Relaxed structures: P21/c HfO2(111) on Pmn21 AgCu2PS4(010)

2 cells of HfO2(111) on 2 of AgCu2PS4(010), with [10-1] along [100]; the film is strained by +0.0% and −4.2% in the plane and +1.7% along its normal. The learned potential PET-MAD placed the film on the substrate, for up to three pairs of terminations. DFT then relaxed up to 6 Å on each side of the interface, with the rest of the substrate held and the rest of the film rigid, and the same atoms of each slab alone.

The interface (12 Ag, 24 Cu, 56 Hf, 112 O, 12 P and 48 S atoms), relaxed in r2SCAN+rVV10:
264
Lattice="0 7.5813 0 -12.296 0 0 0 0 51.2" pbc="T T F"
S -6.962 2.127 6.696
S -0.814 2.127 6.696
S -6.961 5.477 6.708
S -0.813 5.477 6.708
S -10.281 3.796 7.203
S -4.133 3.796 7.203
Cu -9.032 1.991 7.495
Cu -2.884 1.991 7.495
Cu -9.034 5.6 7.499
Cu -2.886 5.6 7.499
P -6.2 3.799 7.603
P -0.052 3.799 7.603
Ag -6.213 0.015 7.936
Ag -0.065 0.015 7.936
S -9.833 0.005 8.119
S -3.685 0.005 8.119
Ag -9.222 3.795 9.672
S -6.677 3.792 9.664
Ag -3.074 3.795 9.672
S -0.529 3.792 9.664
P -9.245 0.003 10.114
P -3.097 0.003 10.114
S -7.184 -0.001 10.308
S -1.036 -0.001 10.308
Cu -12.283 1.934 10.837
Cu -6.135 1.934 10.837
Cu -12.289 5.644 10.842
Cu -6.141 5.644 10.842
S -10.017 1.702 11.011
S -3.869 1.702 11.011
S -10.021 5.887 11.011
S -3.873 5.887 11.011
S -6.934 2.115 13.003
S -0.786 2.115 13.003
S -6.934 5.466 13.003
S -0.786 5.466 13.003
Cu -9.191 1.875 13.147
Cu -3.043 1.875 13.147
Cu -9.191 5.706 13.147
Cu -3.043 5.706 13.147
S -10.262 3.791 13.74
S -4.114 3.791 13.74
P -6.172 3.791 13.948
P -0.024 3.791 13.948
Ag -12.283 0 14.193
Ag -6.136 0 14.193
S -9.785 0 14.294
S -3.637 0 14.294
S -6.711 3.791 15.949
S -0.563 3.791 15.949
Ag -9.209 3.791 16.05
Ag -3.062 3.791 16.05
P -9.246 0 16.296
P -3.098 0 16.296
S -7.188 0 16.503
S -1.04 0 16.503
Cu -12.265 1.916 17.097
Cu -6.117 1.916 17.097
Cu -12.265 5.666 17.097
Cu -6.117 5.666 17.097
S -10.008 1.676 17.241
S -3.86 1.676 17.241
S -10.008 5.906 17.241
S -3.86 5.906 17.241
S -6.914 2.096 19.237
S -0.778 2.109 19.245
S -6.952 5.492 19.238
Cu -9.162 1.969 19.345
S -0.76 5.474 19.28
Cu -3.037 1.831 19.384
Cu -3.01 5.688 19.4
Cu -9.218 5.755 19.398
S -4.121 3.774 19.871
S -10.247 3.824 19.999
P -6.167 3.802 20.139
P -0.009 3.78 20.216
Ag -12.235 0.035 20.448
S -9.713 0.106 20.504
Ag -6.134 7.544 20.515
S -3.607 7.544 20.541
S -6.769 3.766 22.136
Ag -2.992 4.073 22.117
S -0.546 3.727 22.239
Ag -9.228 3.956 22.35
P -9.29 0.082 22.536
P -3.108 0.058 22.573
Cu -6.065 1.738 22.697
S -1.031 7.436 22.75
S -7.23 7.496 22.915
S -3.91 1.891 23.129
Cu -12.25 1.787 23.182
Cu -6.106 5.568 23.212
S -10.267 6.043 23.262
S -9.967 1.79 23.46
S -3.904 5.945 23.474
Cu -0.214 5.587 23.693
O -8.81 4.255 25.111
O -2.711 0.44 25.22
O -0.002 1.619 25.291
O -6.105 5.336 25.287
O -11.832 4.725 25.35
O -5.661 0.981 25.491
O -2.778 3.567 25.592
O -8.895 7.343 25.706
Hf -3.88 1.783 26.01
Hf -9.964 5.582 26
Hf -6.837 7.132 26.115
Hf -0.746 3.342 26.151
Hf -10.245 1.302 26.287
Hf -7.28 3.839 26.341
Hf -4.073 5.103 26.318
Hf -1.134 0.077 26.351
O -11.391 7.159 26.65
O -5.235 3.395 26.711
O -8.556 2.324 26.849
O -2.367 6.096 26.861
O -1.865 1.757 27.248
O -8.022 5.491 27.224
O -11.355 2.611 27.383
O -5.209 6.389 27.393
O -6.984 0.472 27.906
O -0.795 4.306 27.905
O -4.236 1.405 28.091
O -10.382 5.199 28.075
O -9.758 0.622 28.296
O -3.572 4.397 28.302
O -7.06 3.533 28.517
O -0.902 7.347 28.514
Hf -8.159 1.736 28.91
Hf -1.998 5.541 28.925
Hf -5.037 3.165 28.972
Hf -11.182 6.955 28.97
Hf -11.562 3.623 29.145
Hf -5.423 7.416 29.146
Hf -2.305 1.265 29.233
Hf -8.449 5.044 29.228
O -9.545 3.248 29.594
O -3.397 7.038 29.592
O -0.754 2.421 29.832
O -6.898 6.197 29.83
O -6.222 1.622 30.016
O -0.07 5.419 30.022
O -3.542 2.393 30.334
O -9.685 6.187 30.325
O -11.26 0.526 30.654
O -5.112 4.316 30.654
O -8.564 1.29 30.978
O -2.416 5.081 30.978
O -1.716 0.461 31.172
O -7.864 4.252 31.172
O -11.385 3.457 31.38
O -5.237 7.248 31.38
Hf -0.2 1.665 31.788
Hf -6.348 5.455 31.788
Hf -9.366 3.068 31.852
Hf -3.218 6.859 31.852
Hf -3.616 3.546 32.002
Hf -9.764 7.337 32.002
Hf -6.634 1.158 32.066
Hf -0.486 4.948 32.066
O -1.598 3.156 32.471
O -7.746 6.946 32.471
O -5.117 2.359 32.68
O -11.264 6.15 32.68
O -10.567 1.534 32.876
O -4.419 5.325 32.876
O -7.87 2.297 33.2
O -1.722 6.088 33.2
O -3.295 0.449 33.511
O -9.443 4.24 33.511
O -0.599 1.213 33.836
O -6.747 5.004 33.836
O -6.047 0.385 34.029
O -12.195 4.175 34.029
O -3.42 3.38 34.237
O -9.568 7.171 34.237
Hf -4.531 1.588 34.645
Hf -10.679 5.378 34.645
Hf -1.401 2.991 34.709
Hf -7.549 6.782 34.709
Hf -10.965 1.081 34.923
Hf -7.947 3.469 34.86
Hf -4.817 4.872 34.923
Hf -1.799 7.26 34.86
O -5.929 3.079 35.329
O -12.077 6.87 35.329
O -9.448 2.283 35.537
O -3.3 6.073 35.537
O -2.602 1.457 35.733
O -8.75 5.248 35.733
O -12.201 2.22 36.058
O -6.053 6.011 36.058
O -7.626 0.372 36.368
O -1.479 4.163 36.368
O -4.93 1.137 36.693
O -11.078 4.927 36.693
O -10.378 0.308 36.886
O -4.23 4.098 36.886
O -7.751 3.303 37.094
O -1.603 7.094 37.094
Hf -8.862 1.511 37.503
Hf -2.714 5.302 37.503
Hf -5.733 2.915 37.566
Hf -11.881 6.705 37.566
Hf -12.279 3.393 37.717
Hf -6.131 7.183 37.717
Hf -3 1.004 37.781
Hf -9.148 4.795 37.781
O -10.26 3.002 38.186
O -4.112 6.793 38.186
O -1.483 2.206 38.394
O -7.631 5.996 38.394
O -6.933 1.381 38.59
O -0.785 5.171 38.59
O -4.236 2.143 38.915
O -10.384 5.934 38.915
O -11.955 0.285 39.235
O -5.807 4.075 39.235
O -9.269 1.048 39.555
O -3.121 4.838 39.555
O -2.443 0.249 39.733
O -8.591 4.04 39.733
O -12.101 3.22 39.969
O -5.953 7.011 39.969
Hf -0.907 1.422 40.338
Hf -7.055 5.213 40.338
Hf -10.078 2.836 40.416
Hf -3.93 6.627 40.416
Hf -4.303 3.318 40.588
Hf -10.451 7.109 40.588
Hf -7.352 0.921 40.673
Hf -1.204 4.712 40.673
O -2.286 2.921 41.054
O -8.434 6.712 41.054
O -5.76 2.072 41.267
O -11.908 5.863 41.267
O -11.291 1.276 41.469
O -5.143 5.067 41.469
O -8.544 2.164 41.701
O -2.396 5.954 41.701
O -4.15 0.066 42.142
O -10.298 3.857 42.142
O -1.351 0.944 42.35
O -7.499 4.734 42.35
O -6.941 0.328 42.757
O -0.793 4.119 42.757
O -4.098 3.143 42.851
O -10.246 6.933 42.851
Hf -5.247 1.426 43.206
Hf -11.395 5.217 43.206
Hf -2.071 2.58 43.282
Hf -8.219 6.371 43.282
Hf -11.67 0.92 43.526
Hf -8.725 3.141 43.473
Hf -5.522 4.711 43.526
Hf -2.577 6.932 43.473
O -6.557 2.918 44.014
O -0.409 6.709 44.014
O -9.952 1.78 44.182
O -3.804 5.57 44.182
O -3.371 1.114 44.253
O -9.519 4.904 44.253
O -0.583 2.123 44.516
O -6.731 5.914 44.516

The strained slab of P21/c HfO2(111) alone (56 Hf and 112 O atoms), relaxed in r2SCAN+rVV10:
168
Lattice="0 7.5813 0 -12.296 0 0 0 0 33.6" pbc="T T F"
O -2.608 0.566 7.079
O -8.756 4.356 7.079
O -12.117 1.573 7.344
O -5.969 5.363 7.344
O -5.541 0.902 7.429
O -11.689 4.693 7.429
O -2.778 3.565 7.588
O -8.927 7.355 7.587
Hf -3.815 1.767 8.068
Hf -0.623 3.334 8.124
Hf -9.963 5.557 8.068
Hf -6.771 7.125 8.124
Hf -1.119 0.104 8.308
Hf -7.267 3.895 8.308
Hf -10.242 1.258 8.387
Hf -4.094 5.049 8.387
O -5.24 3.328 8.742
O -11.388 7.119 8.742
O -8.565 2.37 8.847
O -2.417 6.161 8.847
O -1.852 1.741 9.239
O -8 5.532 9.239
O -11.359 2.59 9.467
O -5.211 6.38 9.467
O -6.941 0.529 9.887
O -0.794 4.32 9.887
O -4.201 1.397 10.119
O -10.349 5.188 10.119
O -9.718 0.598 10.325
O -3.57 4.388 10.325
O -7.056 3.56 10.533
O -0.908 7.35 10.533
Hf -8.14 1.761 10.92
Hf -1.992 5.552 10.92
Hf -5.043 3.157 11
Hf -11.191 6.948 10.999
Hf -2.292 1.263 11.249
Hf -11.564 3.634 11.175
Hf -8.44 5.054 11.249
Hf -5.416 7.425 11.175
O -9.541 3.248 11.619
O -3.393 7.039 11.619
O -0.765 2.442 11.857
O -6.913 6.233 11.857
O -6.223 1.64 12.034
O -0.075 5.431 12.034
O -3.543 2.391 12.357
O -9.691 6.182 12.357
O -11.257 0.537 12.671
O -5.109 4.328 12.671
O -8.56 1.302 12.995
O -2.413 5.092 12.995
O -1.712 0.473 13.189
O -7.86 4.264 13.189
O -11.381 3.469 13.397
O -5.233 7.259 13.397
Hf -0.196 1.676 13.805
Hf -6.344 5.467 13.805
Hf -9.363 3.08 13.869
Hf -3.215 6.87 13.869
Hf -3.613 3.558 14.02
Hf -9.761 7.348 14.02
Hf -6.63 1.169 14.083
Hf -0.482 4.96 14.083
O -1.594 3.167 14.489
O -7.742 6.958 14.489
O -5.113 2.371 14.697
O -11.261 6.161 14.697
O -10.563 1.546 14.893
O -4.415 5.336 14.893
O -7.866 2.308 15.217
O -1.718 6.099 15.217
O -3.292 0.46 15.528
O -9.44 4.251 15.528
O -0.596 1.225 15.853
O -6.744 5.016 15.853
O -6.043 0.396 16.046
O -12.191 4.187 16.046
O -3.417 3.392 16.254
O -9.565 7.182 16.254
Hf -4.527 1.599 16.663
Hf -1.398 3.003 16.726
Hf -10.675 5.39 16.663
Hf -7.546 6.794 16.726
Hf -10.962 1.092 16.941
Hf -7.944 3.481 16.877
Hf -4.814 4.883 16.941
Hf -1.796 7.272 16.877
O -5.926 3.091 17.346
O -12.073 6.881 17.346
O -9.444 2.294 17.554
O -3.296 6.085 17.554
O -2.598 1.469 17.75
O -8.746 5.26 17.75
O -12.197 2.232 18.075
O -6.049 6.022 18.075
O -7.623 0.384 18.386
O -1.475 4.174 18.386
O -4.927 1.148 18.71
O -11.075 4.939 18.71
O -10.375 0.319 18.904
O -4.227 4.11 18.904
O -7.748 3.315 19.112
O -1.6 7.106 19.112
Hf -8.859 1.523 19.52
Hf -2.711 5.313 19.52
Hf -5.729 2.926 19.583
Hf -11.877 6.717 19.583
Hf -12.275 3.404 19.734
Hf -6.127 7.195 19.734
Hf -2.997 1.016 19.798
Hf -9.145 4.806 19.798
O -10.257 3.014 20.203
O -4.109 6.804 20.203
O -1.48 2.217 20.411
O -7.628 6.008 20.411
O -6.93 1.392 20.608
O -0.782 5.183 20.608
O -4.233 2.155 20.932
O -10.381 5.945 20.932
O -11.952 0.296 21.252
O -5.804 4.087 21.252
O -9.266 1.059 21.573
O -3.118 4.85 21.573
O -2.44 0.261 21.75
O -8.588 4.051 21.75
O -12.097 3.232 21.986
O -5.949 7.022 21.986
Hf -0.904 1.433 22.355
Hf -10.075 2.848 22.433
Hf -7.051 5.224 22.355
Hf -3.927 6.638 22.433
Hf -4.3 3.33 22.605
Hf -10.448 7.12 22.605
Hf -7.349 0.932 22.69
Hf -1.201 4.723 22.69
O -2.283 2.933 23.071
O -8.431 6.723 23.071
O -5.756 2.084 23.284
O -11.904 5.875 23.284
O -11.288 1.288 23.486
O -5.14 5.078 23.486
O -8.541 2.175 23.718
O -2.393 5.966 23.718
O -4.146 0.078 24.159
O -10.294 3.869 24.159
O -1.348 0.955 24.367
O -7.496 4.746 24.367
O -6.937 0.34 24.774
O -0.789 4.13 24.774
O -4.095 3.154 24.868
O -10.243 6.945 24.868
Hf -5.243 1.438 25.223
Hf -11.391 5.228 25.223
Hf -2.068 2.592 25.299
Hf -8.216 6.383 25.299
Hf -11.667 0.932 25.543
Hf -8.722 3.153 25.49
Hf -5.519 4.723 25.543
Hf -2.574 6.944 25.49
O -6.554 2.93 26.032
O -0.406 6.72 26.032
O -9.949 1.791 26.199
O -3.801 5.582 26.199
O -3.367 1.125 26.27
O -9.515 4.916 26.27
O -0.579 2.135 26.533
O -6.727 5.926 26.533
